Relaxed point defects in Zn3InGaO6 (R3m)

Each is one defect in a periodic cell, named by the atoms that it adds and removes. Nearby atoms may have rearranged, and its site needn't be the most stable one. Unless it was free, the lattice is the bulk crystal's, which may come from another functional.

One interstitial In atom (Ga9In10O54Zn27, charge +1), loosely relaxed in r2SCAN:
100
Lattice="-4.932 -8.5425 0 4.932 -8.5425 0 1.644 -4.7458 13.7976" pbc="T T T"
Zn -0.021 -11.4 0.005
Zn -4.741 -8.43 0.19
Zn 1.456 -8.425 0.193
Zn -1.635 -3.071 0.186
O 3.278 -9.497 0.444
O -1.655 -12.346 0.626
O -1.646 -6.644 0.637
O 0 -15.085 0.659
O 1.579 -12.391 0.656
O -3.204 -9.541 0.658
O -0.081 -9.519 0.656
O 1.637 -6.552 0.676
O 0.075 -3.85 0.676
O -0.013 -17.094 2.44
O 3.292 -11.388 2.494
Ga 3.29 -9.495 2.524
O 1.649 -8.545 2.495
Ga -0.006 -15.174 2.593
Ga -1.644 -12.342 2.564
Ga 1.616 -12.349 2.59
O -0.012 -11.397 2.586
Ga -3.28 -9.506 2.593
Ga -0.025 -9.512 2.589
Ga -1.646 -6.644 2.604
Ga 1.634 -6.624 2.621
Ga 0.016 -3.818 2.622
O -1.655 -14.237 2.657
O 1.654 -14.248 2.664
O -3.291 -11.402 2.653
O -1.65 -8.528 2.661
O -0.017 -5.707 2.671
O -0.001 -15.248 4.529
O -1.617 -12.325 4.536
O 1.648 -12.309 4.526
O -3.337 -9.468 4.528
O 0.029 -9.503 4.524
O 3.311 -9.482 4.468
O 1.635 -6.665 4.595
O -1.636 -6.641 4.619
O -0.019 -3.798 4.593
Zn -1.608 -14.22 5.075
Zn 1.615 -14.221 5.075
Zn -3.253 -11.372 5.076
Zn 3.262 -11.357 5.102
Zn -1.643 -8.578 5.074
Zn 1.663 -8.587 5.104
Zn -0.015 -17.099 5.196
Zn 0.004 -11.387 5.158
Zn -0.005 -5.699 5.184
O -1.574 -14.199 7.035
O 1.58 -14.194 7.036
O -3.222 -11.352 7.035
O 3.232 -11.34 7.049
O -1.636 -8.63 7.034
O 0 -17.088 7.143
O 0.009 -11.392 7.11
O 1.66 -8.622 7.051
O 0.006 -5.693 7.247
Zn 3.072 -15.318 7.495
Zn 4.938 -12.106 7.502
Zn 1.86 -6.761 7.502
Zn 1.654 -18.039 7.74
Zn 0.005 -15.181 7.738
Zn -1.63 -12.329 7.701
Zn 1.642 -12.33 7.708
Zn 0.007 -9.511 7.707
Zn 3.296 -9.491 7.768
In 0.002 -5.707 9.417
O 3.074 -15.314 9.482
O 4.931 -12.103 9.485
O 1.858 -6.772 9.484
O 1.641 -18.038 9.682
O -0.002 -15.19 9.68
O -1.666 -12.353 9.653
O 1.663 -12.354 9.657
O -0.001 -9.474 9.654
O 3.286 -9.497 9.701
In 1.642 -19.933 10.748
In -1.638 -14.243 10.749
In 0 -11.391 10.733
In 0.002 -17.084 10.755
In 3.286 -17.091 10.752
In 1.638 -14.246 10.753
In 3.287 -11.392 10.755
In 1.643 -8.551 10.755
O -0.001 -13.282 11.818
O -1.639 -10.451 11.818
O 4.933 -10.461 11.848
O 1.641 -10.449 11.826
O 3.271 -7.588 11.849
O 1.661 -16.132 11.859
O -3.083 -13.173 12.019
O 3.071 -13.166 12.025
O 0.001 -7.842 12.02
In 4.92 -14.244 12.053
Zn -0.005 -13.275 13.747
Zn -1.632 -10.448 13.747
Zn 1.635 -10.448 13.757
Zn 4.922 -10.424 13.783
Zn 3.299 -7.612 13.784

One interstitial In atom (Ga9In10O54Zn27, charge +2, atomic moments summing to 0.8 μB), loosely relaxed in r2SCAN:
100
Lattice="-4.932 -8.5425 0 4.932 -8.5425 0 1.644 -4.7458 13.7976" pbc="T T T"
Zn -0.02 -11.401 0.004
Zn -4.741 -8.432 0.196
Zn 1.453 -8.424 0.198
Zn -1.634 -3.076 0.193
O 3.278 -9.5 0.442
O -0.001 -15.097 0.648
O 1.584 -12.387 0.643
O -1.653 -12.347 0.614
O -3.213 -9.54 0.648
O -0.073 -9.52 0.643
O -1.644 -6.644 0.637
O 1.637 -6.56 0.666
O 0.071 -3.848 0.665
O -0.015 -17.096 2.444
O 3.292 -11.385 2.493
O 1.653 -8.547 2.493
Ga -0.007 -15.174 2.594
O -1.654 -14.238 2.644
Ga -1.644 -12.342 2.562
Ga 1.617 -12.348 2.59
O -3.29 -11.403 2.64
O -0.011 -11.397 2.575
Ga -3.279 -9.507 2.594
Ga -0.023 -9.511 2.59
Ga 3.291 -9.495 2.552
Ga -1.647 -6.645 2.608
Ga 1.638 -6.626 2.623
Ga 0.017 -3.817 2.622
O 1.651 -14.247 2.651
O -1.649 -8.53 2.651
O -0.014 -5.706 2.669
O 0 -15.24 4.532
O -1.616 -12.327 4.536
O 1.646 -12.311 4.528
O -3.328 -9.472 4.531
O 0.027 -9.504 4.527
O 3.309 -9.484 4.489
O 1.64 -6.666 4.598
O -1.64 -6.643 4.621
O -0.016 -3.793 4.596
Zn -1.607 -14.218 5.08
Zn 1.615 -14.218 5.079
Zn -3.248 -11.374 5.079
Zn 3.262 -11.363 5.107
Zn -1.64 -8.578 5.078
Zn 1.66 -8.587 5.109
Zn -0.009 -17.096 5.186
Zn 0.003 -11.387 5.16
Zn -0.004 -5.698 5.155
O -3.224 -11.356 7.049
O -1.637 -8.623 7.05
O 0 -17.088 7.139
O -1.581 -14.2 7.05
O 1.582 -14.194 7.05
O 0.006 -11.391 7.119
O 3.23 -11.346 7.064
O 1.651 -8.618 7.067
O 0.003 -5.693 7.233
Zn 3.068 -15.317 7.484
Zn 4.936 -12.092 7.496
Zn 1.86 -6.764 7.493
Zn 1.65 -18.037 7.727
Zn 0.003 -15.184 7.726
Zn -1.628 -12.328 7.704
Zn 1.634 -12.329 7.712
Zn 0.001 -9.515 7.713
Zn 3.295 -9.488 7.749
In 0.001 -5.699 9.372
O 3.125 -15.283 9.518
O 4.928 -12.157 9.522
O 1.806 -6.743 9.52
O 1.637 -18.034 9.675
O -0.001 -15.197 9.674
O -1.673 -12.357 9.664
O 1.668 -12.357 9.668
O -0.002 -9.466 9.67
O 3.292 -9.492 9.687
In 1.654 -19.918 10.747
In -1.622 -14.241 10.748
In 0 -11.395 10.735
In 0.002 -17.087 10.754
In 3.276 -17.107 10.751
In 1.619 -14.241 10.75
In 3.275 -11.375 10.752
In 1.655 -8.566 10.752
O 1.669 -16.125 11.845
O -0.002 -13.279 11.83
O -1.632 -10.452 11.828
O 4.934 -10.472 11.838
O 1.634 -10.45 11.836
O 3.267 -7.582 11.839
O -3.128 -13.201 11.983
O 3.121 -13.193 11.986
O 0.004 -7.784 11.981
In 4.926 -14.239 12.087
Zn -0.006 -13.274 13.767
Zn -1.631 -10.451 13.765
Zn 1.633 -10.45 13.774
Zn 4.922 -10.424 13.784
Zn 3.301 -7.614 13.786

O in place of one Zn atom (Ga9In9O55Zn26, charge +2), loosely relaxed in r2SCAN:
99
Lattice="-4.932 -8.5425 0 4.932 -8.5425 0 1.644 -4.7458 13.7976" pbc="T T T"
Zn -3.271 -11.41 0.025
Zn 0.008 -11.417 0.013
Zn 3.28 -11.404 0.024
Zn -1.659 -8.552 0.025
Zn 1.652 -8.556 0.026
Zn 0.003 -5.71 0.01
O 0.004 -15.197 0.427
O -3.311 -9.507 0.637
O -0.004 -9.518 0.602
O 3.307 -9.505 0.644
O -1.683 -6.62 0.623
O 1.684 -6.623 0.624
O 0.004 -3.809 0.607
O -1.63 -12.395 0.654
O 1.64 -12.397 0.659
Ga -0.001 -15.246 2.266
O -1.643 -8.546 2.547
O 1.634 -8.547 2.546
Ga -1.626 -12.381 2.601
Ga 1.632 -12.38 2.605
O -3.279 -11.425 2.588
O 0.001 -11.413 2.622
O 3.285 -11.428 2.587
Ga -3.299 -9.497 2.604
Ga -0.003 -9.506 2.563
Ga 3.296 -9.496 2.611
Ga -1.655 -6.664 2.567
Ga 1.656 -6.665 2.568
O -0.001 -5.722 2.576
Ga 0.005 -3.823 2.562
O 0.001 -17.041 2.659
O -1.54 -14.328 2.749
O 1.538 -14.331 2.76
O -3.144 -9.594 4.527
O 3.146 -9.583 4.522
O 0.001 -9.502 4.54
O -1.61 -6.677 4.547
O 1.617 -6.667 4.546
O -1.635 -12.381 4.585
O 1.649 -12.38 4.582
O 0.009 -3.833 4.551
Zn -3.306 -11.404 5.132
Zn 0.011 -11.384 5.143
Zn 3.326 -11.398 5.128
Zn -1.63 -8.569 5.133
Zn 1.636 -8.559 5.136
O 0.01 -15.436 5.189
Zn -1.77 -14.235 5.173
Zn 1.769 -14.239 5.159
Zn -0.002 -5.71 5.157
O 0.015 -16.761 5.529
O 0.016 -16.904 6.991
O -1.687 -14.199 7.133
O 1.692 -14.18 7.122
O -3.299 -11.376 7.106
O 0.005 -11.366 7.119
O 3.311 -11.363 7.108
O -1.633 -8.505 7.112
O 1.634 -8.501 7.109
O -0.003 -5.685 7.123
Zn 1.747 -18.065 7.698
Zn -1.647 -12.3 7.717
Zn 1.659 -12.287 7.727
Zn 4.933 -12.335 7.723
Zn 0.004 -9.47 7.721
Zn 3.165 -9.521 7.716
Zn 3.3 -15.171 7.758
Zn 0.009 -14.941 7.774
Zn 1.62 -6.628 7.769
O 1.615 -18 9.615
O 3.293 -9.462 9.635
O 0.005 -15.166 9.676
O 3.272 -15.169 9.697
O -1.644 -12.341 9.662
O 1.643 -12.342 9.675
O 4.919 -12.345 9.666
O 0.01 -9.473 9.669
O 1.641 -6.65 9.706
In 1.634 -19.924 10.711
In -0.005 -17.066 10.746
In 3.285 -17.071 10.737
In 0.003 -11.382 10.739
In 3.285 -11.379 10.74
In -1.642 -14.233 10.776
In 1.644 -14.226 10.82
In 4.924 -14.234 10.777
In 1.649 -8.542 10.792
O -1.655 -10.427 11.776
O 1.651 -10.446 11.849
O 4.933 -10.424 11.782
O 1.644 -4.736 11.813
O 1.643 -16.153 11.855
O -0.009 -13.269 11.863
O 3.295 -13.266 11.866
O -0.01 -7.596 11.866
O 3.304 -7.594 11.865
Zn -1.608 -10.417 13.692
Zn 4.903 -10.419 13.696
Zn 1.64 -4.83 13.734

O in place of one Zn atom (Ga9In9O55Zn26, charge -2), loosely relaxed in r2SCAN:
99
Lattice="-4.932 -8.5425 0 4.932 -8.5425 0 1.644 -4.7458 13.7976" pbc="T T T"
Zn 0.038 -5.708 0.006
Zn -1.619 -2.872 0.019
Zn 1.661 -14.231 0.06
Zn -1.592 -8.558 0.068
Zn -4.868 -8.515 0.077
O -0.007 -15.144 0.604
O -1.614 -12.312 0.614
O 1.625 -12.305 0.582
O -3.236 -9.51 0.622
O 0.079 -9.506 0.632
O 3.319 -9.498 0.575
O 1.679 -6.67 0.592
O -1.608 -6.645 0.585
O 0.05 -3.805 0.562
O 0.045 -17.052 2.476
O -1.661 -14.222 2.52
O 1.7 -14.229 2.482
O -3.294 -11.409 2.542
O 3.313 -11.442 2.461
Ga 3.374 -9.509 2.518
O -1.579 -8.534 2.525
O 0.024 -5.715 2.512
Ga 0.027 -3.822 2.548
Ga 0.013 -15.164 2.618
Ga -1.647 -12.334 2.595
Ga 1.651 -12.34 2.563
O 0.01 -11.386 2.623
Ga -3.265 -9.49 2.644
Ga 0.058 -9.489 2.607
O 1.73 -8.556 2.646
Ga 1.674 -6.652 2.57
Ga -1.614 -6.648 2.558
O 3.565 -9.901 4.376
O 0.025 -14.977 4.47
O 1.657 -12.359 4.53
O -3.128 -9.565 4.506
O -1.622 -6.64 4.53
O 1.617 -6.576 4.529
O 0.037 -3.867 4.516
O -1.652 -12.347 4.556
O 0.04 -9.474 4.574
Zn -3.307 -11.365 5.141
Zn -0.004 -11.404 5.136
Zn -1.616 -14.284 5.15
Zn 1.642 -14.285 5.158
Zn 3.318 -11.608 5.225
Zn -1.666 -8.542 5.159
Zn -0.003 -5.707 5.188
Zn 1.529 -8.413 5.262
O 3.412 -8.827 5.388
O -1.658 -14.215 7.13
O 1.667 -14.204 7.128
O -3.285 -11.401 7.125
O -0.008 -11.382 7.124
O 3.281 -11.408 7.147
O -1.644 -8.516 7.127
O -0.02 -5.658 7.15
O 1.509 -8.457 7.251
Zn 3.296 -9.403 7.504
Zn 1.658 -18.038 7.693
Zn 0.005 -15.151 7.693
O 0.044 -17.047 7.808
Zn 3.283 -15.179 7.753
Zn -1.646 -12.332 7.755
Zn 1.632 -12.317 7.756
Zn 4.936 -12.303 7.762
Zn -0.047 -9.497 7.773
Zn 1.634 -6.583 7.775
O 3.194 -9.543 9.618
O 1.76 -18.106 9.702
O 3.304 -15.182 9.71
O -0.005 -15.044 9.699
O -1.64 -12.336 9.721
O 1.635 -12.339 9.708
O 4.949 -12.343 9.714
O -0.02 -9.507 9.726
O 1.645 -6.607 9.728
In 0.001 -17.084 10.436
In 3.288 -11.368 10.748
In 1.659 -8.553 10.743
In 1.657 -19.924 10.82
In 3.29 -17.094 10.806
In -1.63 -14.224 10.824
In 1.645 -14.23 10.785
In 4.944 -14.23 10.797
In 0.004 -11.392 10.807
O 1.616 -16.144 11.796
O 3.299 -13.277 11.848
O 4.923 -10.392 11.802
O 3.332 -7.622 11.792
O 0.023 -13.273 11.91
O -1.62 -10.449 11.906
O 1.654 -10.444 11.86
O 0.018 -7.596 11.857
O 1.656 -4.735 11.903
Zn 1.637 -16.13 13.743
Zn 0.014 -18.943 13.766
Zn -1.598 -16.129 13.753
Zn 3.332 -13.294 13.793

O in place of one Zn atom (Ga9In9O55Zn26, charge -4), loosely relaxed in r2SCAN:
99
Lattice="-4.932 -8.5425 0 4.932 -8.5425 0 1.644 -4.7458 13.7976" pbc="T T T"
Zn 3.23 -11.38 0.048
Zn 1.614 -8.595 0.045
Zn 4.916 -8.553 0.027
Zn -0.015 -5.706 0.047
Zn 1.632 -14.223 0.056
Zn -1.645 -8.558 0.054
O 1.627 -6.682 0.535
O -0.042 -3.793 0.531
O -0.035 -15.192 0.57
O -1.638 -12.342 0.567
O 1.578 -12.306 0.601
O -0.013 -9.562 0.601
O -3.312 -9.522 0.571
O 3.28 -9.489 0.63
O -1.651 -6.647 0.566
O -1.738 -14.245 2.41
O 1.668 -14.24 2.414
O -3.339 -11.471 2.406
O -1.642 -8.514 2.416
O 0.002 -17.081 2.538
O 3.266 -11.424 2.5
O 1.596 -8.546 2.506
Ga 1.616 -6.667 2.541
O -0.001 -5.697 2.48
Ga -0.032 -3.812 2.539
Ga -0.028 -15.173 2.557
Ga -1.694 -12.371 2.588
Ga 1.605 -12.365 2.633
O -0.053 -11.417 2.609
Ga -3.294 -9.523 2.556
Ga -0.051 -9.509 2.633
Ga 3.287 -9.49 2.65
Ga -1.652 -6.645 2.561
O -0.063 -14.772 4.331
O -2.969 -9.756 4.33
O -1.72 -12.382 4.537
O 3.134 -9.581 4.504
O 1.612 -6.66 4.512
O -1.604 -6.616 4.477
O -0.028 -3.823 4.509
O 1.634 -12.373 4.552
O -0.05 -9.478 4.555
Zn -0.04 -11.415 5.103
Zn 3.251 -11.398 5.14
Zn 1.613 -8.577 5.141
Zn -1.675 -14.285 5.165
Zn -3.348 -11.394 5.167
Zn -0.014 -5.706 5.161
Zn 1.566 -14.531 5.304
Zn -1.933 -8.467 5.298
O 1.263 -16.361 6.189
O -1.592 -14.258 7.126
O 0.002 -11.391 7.106
O 3.319 -11.384 7.114
O -3.274 -11.343 7.127
O 1.67 -8.532 7.114
O 0.073 -5.663 7.125
O 1.779 -14.043 7.235
O -1.405 -8.52 7.232
Zn 1.604 -17.833 7.546
Zn 0.153 -15.335 7.543
Zn 3.297 -15.18 7.699
Zn -1.638 -12.344 7.709
Zn 4.962 -12.303 7.725
Zn 1.702 -6.653 7.729
Zn 1.655 -12.246 7.778
Zn 3.202 -9.55 7.763
Zn 0.086 -9.533 7.778
O -0.155 -17.181 8.185
O 1.801 -18.121 9.648
O 3.308 -15.178 9.689
O 0.005 -15.018 9.654
O -1.652 -12.349 9.685
O 1.626 -12.315 9.746
O 4.916 -12.347 9.693
O 0.016 -9.521 9.746
O 1.634 -6.662 9.695
O 3.048 -9.633 9.771
In -0.022 -17.105 10.365
In 3.278 -17.097 10.749
In 1.633 -14.246 10.748
In 1.647 -19.924 10.761
In -1.633 -14.249 10.765
In 4.932 -14.244 10.753
In -0.025 -11.405 10.821
In 3.268 -11.419 10.857
In 1.614 -8.552 10.863
O 1.596 -16.169 11.755
O 4.933 -10.402 11.788
O 3.33 -7.623 11.791
O -0.008 -13.291 11.895
O 3.289 -13.329 11.874
O -1.649 -10.451 11.896
O 1.597 -10.475 11.921
O -0.032 -7.58 11.876
O 1.639 -4.754 11.851
Zn 1.598 -16.162 13.702
Zn 4.91 -10.431 13.758
Zn 3.293 -7.627 13.762

O in place of one Zn atom (Ga9In9O55Zn26, charge +1, atomic moments summing to 0.9 μB), loosely relaxed in r2SCAN:
99
Lattice="-4.932 -8.5425 0 4.932 -8.5425 0 1.644 -4.7458 13.7976" pbc="T T T"
Zn -3.267 -11.418 0.031
Zn 0.008 -11.422 0.017
Zn 3.279 -11.414 0.036
Zn -1.658 -8.552 0.031
Zn 1.655 -8.559 0.035
Zn 0.007 -5.712 0.009
O 0.004 -15.215 0.426
O -1.623 -12.407 0.648
O -3.305 -9.515 0.638
O -0.004 -9.524 0.595
O 3.306 -9.511 0.644
O -1.681 -6.619 0.614
O 1.687 -6.624 0.618
O 0.007 -3.818 0.597
O 1.631 -12.407 0.65
Ga 0 -15.268 2.27
O 1.63 -8.551 2.524
O -1.638 -8.547 2.525
O 0.001 -17.062 2.646
Ga -1.627 -12.393 2.604
Ga 1.628 -12.391 2.606
O 3.28 -11.452 2.557
O -3.278 -11.446 2.568
O -0.002 -11.417 2.611
Ga -3.291 -9.514 2.615
Ga -0.003 -9.509 2.565
Ga 3.289 -9.518 2.619
Ga -1.656 -6.667 2.567
Ga 1.658 -6.674 2.572
O 0.001 -5.73 2.566
Ga 0.003 -3.831 2.559
O -1.539 -14.341 2.725
O 1.538 -14.341 2.728
O -3.122 -9.604 4.51
O 3.122 -9.608 4.504
O -0.003 -9.504 4.534
O -1.616 -6.677 4.539
O 1.619 -6.677 4.544
O -0.001 -3.833 4.542
O -1.638 -12.399 4.578
O 1.637 -12.393 4.575
Zn -3.31 -11.409 5.134
Zn -0.001 -11.389 5.14
Zn 3.312 -11.406 5.14
Zn -1.633 -8.564 5.144
Zn 1.639 -8.571 5.145
O 0.011 -15.407 5.18
Zn -1.762 -14.25 5.198
Zn 1.771 -14.243 5.187
Zn 0 -5.712 5.157
O -0.002 -16.741 5.543
O 0.007 -16.879 7.034
O 1.691 -14.162 7.147
O 0 -11.358 7.117
O -3.312 -11.346 7.11
O 3.311 -11.342 7.118
O -1.63 -8.494 7.117
O 1.637 -8.498 7.115
O -0.001 -5.673 7.123
O -1.695 -14.174 7.157
Zn 1.725 -18.027 7.685
Zn -1.665 -12.267 7.716
Zn 1.661 -12.263 7.732
Zn 4.932 -12.323 7.719
Zn 0.005 -9.465 7.717
Zn 3.206 -9.484 7.708
Zn 3.302 -15.154 7.759
Zn 0.003 -14.922 7.776
Zn 1.62 -6.622 7.766
O 1.62 -17.996 9.619
O 3.297 -9.457 9.644
O 0.008 -15.157 9.685
O 3.276 -15.164 9.704
O -1.639 -12.335 9.667
O 1.644 -12.337 9.686
O 4.922 -12.347 9.67
O 0.012 -9.472 9.672
O 1.641 -6.646 9.708
In 1.64 -19.925 10.703
In 0 -17.057 10.744
In 3.29 -17.063 10.734
In 0.007 -11.378 10.74
In 3.287 -11.38 10.736
In -1.641 -14.232 10.772
In 1.649 -14.225 10.821
In 4.924 -14.241 10.78
In 1.646 -8.531 10.79
O -1.655 -10.423 11.775
O 1.657 -10.439 11.846
O 4.938 -10.423 11.778
O 1.646 -4.736 11.815
O 1.645 -16.151 11.858
O -0.007 -13.265 11.864
O 3.3 -13.263 11.871
O -0.01 -7.597 11.874
O 3.308 -7.593 11.865
Zn -1.614 -10.428 13.693
Zn 4.909 -10.432 13.697
Zn 1.643 -4.849 13.74

O in place of one Zn atom (Ga9In9O55Zn26, charge -1, atomic moments summing to 0.9 μB), loosely relaxed in r2SCAN:
99
Lattice="-4.932 -8.5425 0 4.932 -8.5425 0 1.644 -4.7458 13.7976" pbc="T T T"
Zn -1.613 -14.222 0.024
Zn -3.248 -11.386 0.016
Zn -1.59 -8.55 0.04
Zn -4.852 -8.504 0.035
Zn -3.257 -5.676 0.036
Zn 0.043 -5.705 0.009
O 3.321 -9.486 0.535
O 0.028 -15.154 0.619
O -1.602 -12.319 0.613
O 1.649 -12.303 0.599
O -3.235 -9.494 0.626
O 0.078 -9.489 0.637
O 1.672 -6.679 0.608
O -1.605 -6.641 0.581
O 0.021 -3.806 0.581
Ga 3.37 -9.489 2.448
O 0.03 -17.07 2.508
O -1.66 -14.234 2.522
O 1.71 -14.219 2.508
O -3.292 -11.421 2.525
O 3.313 -11.39 2.531
O -1.579 -8.527 2.54
O 0.029 -5.712 2.544
Ga 0.028 -15.171 2.623
Ga -1.644 -12.344 2.598
Ga 1.66 -12.333 2.57
O 0.011 -11.386 2.617
Ga -3.261 -9.493 2.636
Ga 0.051 -9.488 2.606
Ga 1.675 -6.662 2.575
Ga -1.612 -6.646 2.559
Ga 0.017 -3.815 2.555
O 1.741 -8.572 2.679
O 3.534 -9.83 4.441
O 0.029 -15.004 4.47
O 1.657 -12.346 4.54
O -3.148 -9.582 4.49
O -1.622 -6.641 4.539
O 1.632 -6.601 4.546
O 0.032 -3.848 4.523
O -1.655 -12.36 4.552
O 0.022 -9.481 4.579
Zn -0.016 -11.414 5.135
Zn -1.593 -14.284 5.159
Zn 1.639 -14.288 5.159
Zn 3.317 -11.631 5.238
Zn -3.292 -11.371 5.154
Zn -1.711 -8.538 5.159
Zn -0.002 -5.701 5.164
Zn 1.457 -8.396 5.272
O 3.428 -8.823 5.365
O -1.66 -14.221 7.137
O 1.659 -14.202 7.131
O -3.29 -11.397 7.135
O -0.013 -11.384 7.118
O -1.644 -8.525 7.13
O -0.014 -5.669 7.131
O 3.277 -11.397 7.156
O 1.548 -8.493 7.221
O 0.022 -17.049 7.386
Zn 3.29 -9.44 7.643
Zn 1.628 -18.023 7.688
Zn 0.003 -15.17 7.697
Zn 3.28 -15.178 7.727
Zn -1.651 -12.333 7.743
Zn 1.62 -12.32 7.747
Zn 4.937 -12.32 7.757
Zn -0.052 -9.506 7.763
Zn 1.631 -6.589 7.768
O 1.678 -18.051 9.693
O 3.303 -15.185 9.686
O 0.001 -15.142 9.698
O -1.633 -12.33 9.709
O 1.639 -12.324 9.698
O 4.948 -12.339 9.705
O -0.001 -9.503 9.712
O 3.262 -9.5 9.669
O 1.654 -6.622 9.715
In 0.002 -17.088 10.69
In 1.655 -14.228 10.75
In 1.652 -19.922 10.793
In 3.294 -17.085 10.77
In -1.628 -14.223 10.8
In 4.945 -14.232 10.783
In 0.007 -11.386 10.805
In 3.301 -11.375 10.752
In 1.659 -8.542 10.762
O 1.645 -16.127 11.832
O 3.297 -13.282 11.83
O 0.012 -7.594 11.843
O 3.313 -7.596 11.849
O 0.03 -13.285 11.877
O -1.632 -10.432 11.875
O 1.666 -10.439 11.857
O 4.935 -10.423 11.857
O 1.662 -4.733 11.872
Zn 1.657 -16.121 13.782
Zn 3.32 -13.283 13.76
Zn 0.023 -7.614 13.789

O in place of one Zn atom (Ga9In9O55Zn26, charge -3, atomic moments summing to 0.9 μB), loosely relaxed in r2SCAN:
99
Lattice="-4.932 -8.5425 0 4.932 -8.5425 0 1.644 -4.7458 13.7976" pbc="T T T"
Zn 3.233 -11.395 0.043
Zn 1.613 -8.587 0.044
Zn 4.907 -8.561 0.037
Zn -0.018 -5.704 0.021
Zn 1.628 -14.235 0.05
Zn -1.65 -8.561 0.053
O 1.624 -6.668 0.548
O -0.032 -3.801 0.547
O -0.038 -15.196 0.575
O -1.635 -12.338 0.583
O 1.576 -12.318 0.6
O -0.015 -9.562 0.602
O -3.313 -9.526 0.575
O 3.267 -9.504 0.625
O -1.645 -6.645 0.571
O 1.656 -14.257 2.433
O -1.722 -14.249 2.444
O -3.333 -11.46 2.445
O -1.651 -8.525 2.434
O -0.012 -17.098 2.526
O 3.262 -11.44 2.508
O 1.594 -8.546 2.509
Ga 1.617 -6.664 2.543
O -0.014 -5.707 2.519
Ga -0.028 -3.817 2.543
Ga -0.033 -15.194 2.565
Ga -1.686 -12.369 2.581
Ga 1.606 -12.376 2.614
O -0.039 -11.414 2.634
Ga -3.305 -9.523 2.565
Ga -0.047 -9.508 2.616
Ga 3.276 -9.503 2.643
Ga -1.659 -6.655 2.562
O -0.053 -14.886 4.376
O -3.041 -9.698 4.375
O -1.706 -12.38 4.539
O 3.113 -9.599 4.502
O 1.611 -6.655 4.519
O -1.64 -6.641 4.509
O -0.025 -3.825 4.519
O 1.637 -12.41 4.559
O -0.062 -9.463 4.56
Zn -0.03 -11.408 5.095
Zn 3.258 -11.408 5.141
Zn 1.62 -8.563 5.14
Zn -1.667 -14.285 5.156
Zn -3.338 -11.394 5.155
Zn -0.02 -5.709 5.15
Zn 1.572 -14.433 5.26
Zn -1.847 -8.505 5.259
O 1.097 -16.448 6.181
O -1.603 -14.239 7.125
O -3.273 -11.353 7.123
O 0.011 -11.383 7.099
O 3.311 -11.388 7.12
O 1.655 -8.516 7.118
O 0.055 -5.663 7.123
O 1.746 -14.1 7.21
O -1.477 -8.518 7.212
Zn 1.63 -17.902 7.586
Zn 0.107 -15.268 7.582
Zn 3.315 -15.166 7.722
Zn -1.633 -12.329 7.713
Zn 4.959 -12.302 7.729
Zn 3.211 -9.531 7.727
Zn 1.691 -6.634 7.733
Zn 1.653 -12.271 7.764
Zn 0.065 -9.516 7.762
O -0.114 -17.153 8.104
O 1.79 -18.108 9.659
O 3.312 -15.174 9.698
O 0.012 -15.029 9.656
O -1.641 -12.34 9.687
O 1.64 -12.317 9.728
O 4.924 -12.343 9.696
O 3.113 -9.593 9.729
O 0.022 -9.506 9.725
O 1.641 -6.65 9.698
In -0.007 -17.093 10.409
In 1.656 -19.925 10.769
In 3.295 -17.099 10.754
In -1.624 -14.237 10.769
In 1.637 -14.233 10.756
In 4.941 -14.237 10.766
In -0.007 -11.392 10.801
In 3.278 -11.394 10.826
In 1.637 -8.552 10.827
O 1.61 -16.162 11.753
O 4.941 -10.398 11.791
O 3.335 -7.614 11.791
O 0.003 -13.279 11.889
O 3.294 -13.308 11.87
O 1.619 -10.459 11.892
O -1.636 -10.448 11.887
O -0.012 -7.584 11.869
O 1.647 -4.75 11.857
Zn 1.603 -16.162 13.702
Zn 4.911 -10.429 13.761
Zn 3.294 -7.627 13.762
